Relaxed structures from a DFT study of NiSi (Pnma); MnP-type structure, axes b < a < c, in biaxial tension in (001)

They can include metastable forms, forms that only their symmetry keeps from distorting, and reference structures, such as a clean host or a free molecule. Many lattices were held, and may come from another functional.

The crystal (NiSi), relaxed in r2SCAN with its biaxial tensile strain held at 0.8% and its other strains free:
{"group": "Pnma", "cell": {"a": 5.15, "b": 3.374, "c": 5.52}, "sites": [["Ni", "4c", 0.0075, 0.25, 0.3116], ["Si", "4c", 0.1787, 0.25, 0.9149]]}

The crystal (NiSi), relaxed in r2SCAN with its biaxial tensile strain held at 2% and its other strains free:
{"group": "Pnma", "cell": {"a": 5.212, "b": 3.414, "c": 5.457}, "sites": [["Ni", "4c", 0.0068, 0.25, 0.1878], ["Si", "4c", 0.1787, 0.25, 0.5874]]}

The crystal (NiSi), relaxed in r2SCAN with its biaxial tensile strain held at 4% and its other strains free:
{"group": "Pnma", "cell": {"a": 5.314, "b": 3.481, "c": 5.338}, "sites": [["Ni", "4c", 0.0063, 0.25, 0.1865], ["Si", "4c", 0.1786, 0.25, 0.5921]]}

The crystal (NiSi), relaxed in r2SCAN with its biaxial tensile strain held at 6% and its other strains free:
{"group": "Pnma", "cell": {"a": 5.416, "b": 3.548, "c": 5.193}, "sites": [["Ni", "4c", 0.0057, 0.25, 0.3153], ["Si", "4c", 0.1782, 0.25, 0.9016]]}

The crystal (NiSi), relaxed in r2SCAN with its biaxial tensile strain held at 8% and its other strains free:
{"group": "Pnma", "cell": {"a": 5.518, "b": 3.615, "c": 5.037}, "sites": [["Ni", "4c", 0.0051, 0.25, 0.3175], ["Si", "4c", 0.1773, 0.25, 0.894]]}

The crystal (NiSi), relaxed in r2SCAN with its biaxial tensile strain held at 10% and its other strains free:
{"group": "Pnma", "cell": {"a": 5.62, "b": 3.682, "c": 4.871}, "sites": [["Ni", "4c", 0.0058, 0.75, 0.1788], ["Si", "4c", 0.1755, 0.75, 0.6147]]}

The crystal (NiSi), relaxed in r2SCAN with its biaxial tensile strain held at 14% and its other strains free:
{"group": "Pnma", "cell": {"a": 5.825, "b": 3.816, "c": 4.605}, "sites": [["Ni", "4c", 0.0102, 0.25, 0.8415], ["Si", "4c", 0.1488, 0.75, 0.618]]}

The crystal (NiSi), relaxed in r2SCAN with its biaxial tensile strain held at 13% and its other strains free:
{"group": "Pnma", "cell": {"a": 5.774, "b": 3.782, "c": 4.655}, "sites": [["Ni", "4c", 0.0023, 0.75, 0.6641], ["Si", "4c", 0.1575, 0.25, 0.8808]]}

The crystal (NiSi), relaxed in r2SCAN with its biaxial tensile strain held at 12.5% and its other strains free:
{"group": "Pnma", "cell": {"a": 5.748, "b": 3.766, "c": 4.683}, "sites": [["Ni", "4c", 0.0025, 0.25, 0.1689], ["Si", "4c", 0.1644, 0.25, 0.6209]]}

The crystal (NiSi), relaxed in r2SCAN with its biaxial tensile strain held at 11.15% and its other strains free:
{"group": "Pnma", "cell": {"a": 5.679, "b": 3.72, "c": 4.772}, "sites": [["Ni", "4c", 0.0063, 0.25, 0.6755], ["Si", "4c", 0.1728, 0.25, 0.1195]]}

The crystal (NiSi), relaxed in r2SCAN with its biaxial tensile strain held at 12% and its other strains free:
{"group": "Pnma", "cell": {"a": 5.723, "b": 3.749, "c": 4.714}, "sites": [["Ni", "4c", 0.005, 0.25, 0.672], ["Si", "4c", 0.1686, 0.25, 0.1211]]}

The crystal (NiSi), relaxed in r2SCAN with its biaxial tensile strain held at 11.68% and its other strains free:
{"group": "Pnma", "cell": {"a": 5.706, "b": 3.738, "c": 4.733}, "sites": [["Ni", "4c", 0.006, 0.25, 0.6734], ["Si", "4c", 0.1705, 0.25, 0.1211]]}

The crystal (NiSi), relaxed in r2SCAN with its biaxial tensile strain held at 9% and its other strains free:
{"group": "Pnma", "cell": {"a": 5.569, "b": 3.648, "c": 4.97}, "sites": [["Ni", "4c", 0.0047, 0.75, 0.319], ["Si", "4c", 0.1764, 0.75, 0.8906]]}

The crystal (NiSi), relaxed in PBEsol with its biaxial tensile strain held at 0.8% and its other strains free:
{"group": "Pnma", "cell": {"a": 5.145, "b": 3.388, "c": 5.468}, "sites": [["Ni", "4c", 0.0094, 0.25, 0.8135], ["Si", "4c", 0.1788, 0.25, 0.4113]]}

The crystal (NiSi), relaxed in PBEsol with its biaxial tensile strain held at 2% and its other strains free:
{"group": "Pnma", "cell": {"a": 5.207, "b": 3.429, "c": 5.396}, "sites": [["Ni", "4c", 0.0093, 0.75, 0.6857], ["Si", "4c", 0.1789, 0.75, 0.0916]]}

The crystal (NiSi), relaxed in PBEsol with its biaxial tensile strain held at 4% and its other strains free:
{"group": "Pnma", "cell": {"a": 5.309, "b": 3.496, "c": 5.261}, "sites": [["Ni", "4c", 0.0091, 0.25, 0.1842], ["Si", "4c", 0.1789, 0.25, 0.5973]]}

The crystal (NiSi), relaxed in PBEsol with its biaxial tensile strain held at 6% and its other strains free:
{"group": "Pnma", "cell": {"a": 5.411, "b": 3.563, "c": 5.095}, "sites": [["Ni", "4c", 0.0096, 0.25, 0.8176], ["Si", "4c", 0.1786, 0.25, 0.3945]]}

The crystal (NiSi), relaxed in PBEsol with its biaxial tensile strain held at 8% and its other strains free:
{"group": "Pnma", "cell": {"a": 5.513, "b": 3.63, "c": 4.948}, "sites": [["Ni", "4c", 0.01, 0.25, 0.18], ["Si", "4c", 0.1779, 0.25, 0.613]]}

The crystal (NiSi), relaxed in PBEsol with its biaxial tensile strain held at 10% and its other strains free:
{"group": "Pnma", "cell": {"a": 5.615, "b": 3.697, "c": 4.761}, "sites": [["Ni", "4c", 0.013, 0.25, 0.3241], ["Si", "4c", 0.1765, 0.25, 0.8756]]}

The crystal (NiSi), relaxed in PBEsol with its biaxial tensile strain held at 12% and its other strains free:
{"group": "Pnma", "cell": {"a": 5.717, "b": 3.765, "c": 4.624}, "sites": [["Ni", "4c", 0.0153, 0.25, 0.3283], ["Si", "4c", 0.1753, 0.25, 0.8673]]}

The crystal (NiSi), relaxed in PBEsol with its biaxial tensile strain held at 9% and its other strains free:
{"group": "Pnma", "cell": {"a": 5.564, "b": 3.664, "c": 4.858}, "sites": [["Ni", "4c", 0.0113, 0.25, 0.3219], ["Si", "4c", 0.1772, 0.25, 0.8816]]}

The crystal (NiSi), relaxed in PBEsol with its biaxial tensile strain held at 9.5% and its other strains free:
{"group": "Pnma", "cell": {"a": 5.59, "b": 3.681, "c": 4.807}, "sites": [["Ni", "4c", 0.0123, 0.75, 0.3231], ["Si", "4c", 0.1769, 0.75, 0.8783]]}

The crystal (NiSi), relaxed in PBEsol with its biaxial tensile strain held at 16% and its other strains free:
{"group": "Pnma", "cell": {"a": 5.921, "b": 3.899, "c": 4.46}, "sites": [["Ni", "4c", 0.013, 0.75, 0.1525], ["Si", "4c", 0.1465, 0.25, 0.3745]]}

The crystal (NiSi), relaxed in PBEsol with its biaxial tensile strain held at 15% and its other strains free:
{"group": "Pnma", "cell": {"a": 5.87, "b": 3.865, "c": 4.459}, "sites": [["Ni", "4c", 0.0088, 0.25, 0.3368], ["Si", "4c", 0.167, 0.25, 0.8629]]}

The crystal (NiSi), relaxed in PBEsol with its biaxial tensile strain held at 14% and its other strains free:
{"group": "Pnma", "cell": {"a": 5.819, "b": 3.832, "c": 4.495}, "sites": [["Ni", "4c", 0.0149, 0.25, 0.3341], ["Si", "4c", 0.1725, 0.25, 0.8622]]}

The crystal (NiSi), relaxed in PBEsol with its biaxial tensile strain held at 15.5% and its other strains free:
{"group": "Pnma", "cell": {"a": 5.896, "b": 3.882, "c": 4.476}, "sites": [["Ni", "4c", 0.0073, 0.75, 0.6558], ["Si", "4c", 0.1518, 0.25, 0.873]]}

The crystal (NiSi), relaxed in PBEsol with its biaxial tensile strain held at 15.25% and its other strains free:
{"group": "Pnma", "cell": {"a": 5.883, "b": 3.874, "c": 4.455}, "sites": [["Ni", "4c", 0.0059, 0.25, 0.3396], ["Si", "4c", 0.1637, 0.25, 0.8653]]}

The crystal (NiSi), relaxed in PBEsol with its biaxial tensile strain held at 14.5% and its other strains free:
{"group": "Pnma", "cell": {"a": 5.845, "b": 3.849, "c": 4.477}, "sites": [["Ni", "4c", 0.0122, 0.25, 0.336], ["Si", "4c", 0.1697, 0.25, 0.8631]]}

The crystal (NiSi), relaxed in RPBE with its biaxial tensile strain held at 0.8% and its other strains free:
{"group": "Pnma", "cell": {"a": 5.256, "b": 3.4, "c": 5.624}, "sites": [["Ni", "4c", 0.0076, 0.25, 0.6881], ["Si", "4c", 0.1785, 0.25, 0.0839]]}

The crystal (NiSi), relaxed in RPBE with its biaxial tensile strain held at 2% and its other strains free:
{"group": "Pnma", "cell": {"a": 5.319, "b": 3.441, "c": 5.559}, "sites": [["Ni", "4c", 0.0073, 0.75, 0.1875], ["Si", "4c", 0.1786, 0.75, 0.5862]]}

The crystal (NiSi), relaxed in RPBE with its biaxial tensile strain held at 4% and its other strains free:
{"group": "Pnma", "cell": {"a": 5.423, "b": 3.508, "c": 5.435}, "sites": [["Ni", "4c", 0.0067, 0.25, 0.3136], ["Si", "4c", 0.1789, 0.25, 0.9089]]}

The crystal (NiSi), relaxed in RPBE with its biaxial tensile strain held at 6% and its other strains free:
{"group": "Pnma", "cell": {"a": 5.527, "b": 3.576, "c": 5.293}, "sites": [["Ni", "4c", 0.0059, 0.75, 0.6851], ["Si", "4c", 0.1793, 0.75, 0.0974]]}

The crystal (NiSi), relaxed in RPBE with its biaxial tensile strain held at 8% and its other strains free:
{"group": "Pnma", "cell": {"a": 5.632, "b": 3.643, "c": 5.132}, "sites": [["Ni", "4c", 0.0057, 0.25, 0.6835], ["Si", "4c", 0.1788, 0.25, 0.1053]]}

The crystal (NiSi), relaxed in RPBE with its biaxial tensile strain held at 10% and its other strains free:
{"group": "Pnma", "cell": {"a": 5.736, "b": 3.711, "c": 4.985}, "sites": [["Ni", "4c", 0.0062, 0.25, 0.681], ["Si", "4c", 0.178, 0.25, 0.1131]]}

The crystal (NiSi), relaxed in RPBE with its biaxial tensile strain held at 12% and its other strains free:
{"group": "Pnma", "cell": {"a": 5.84, "b": 3.778, "c": 4.816}, "sites": [["Ni", "4c", 0.0073, 0.25, 0.1772], ["Si", "4c", 0.1758, 0.25, 0.6223]]}

The crystal (NiSi), relaxed in RPBE with its biaxial tensile strain held at 14% and its other strains free:
{"group": "Pnma", "cell": {"a": 5.945, "b": 3.846, "c": 4.697}, "sites": [["Ni", "4c", 0.0043, 0.75, 0.3354], ["Si", "4c", 0.1577, 0.25, 0.1202]]}

The crystal (NiSi), relaxed in RPBE with its biaxial tensile strain held at 13.5% and its other strains free:
{"group": "Pnma", "cell": {"a": 5.919, "b": 3.829, "c": 4.722}, "sites": [["Ni", "4c", 0.0042, 0.25, 0.8291], ["Si", "4c", 0.1684, 0.25, 0.3757]]}

The crystal (NiSi), relaxed in RPBE with its biaxial tensile strain held at 13% and its other strains free:
{"group": "Pnma", "cell": {"a": 5.893, "b": 3.812, "c": 4.751}, "sites": [["Ni", "4c", 0.0062, 0.75, 0.1734], ["Si", "4c", 0.1717, 0.75, 0.6244]]}

The crystal (NiSi), relaxed in RPBE with its biaxial tensile strain held at 12.68% and its other strains free:
{"group": "Pnma", "cell": {"a": 5.876, "b": 3.801, "c": 4.771}, "sites": [["Ni", "4c", 0.0067, 0.25, 0.8254], ["Si", "4c", 0.173, 0.25, 0.3762]]}
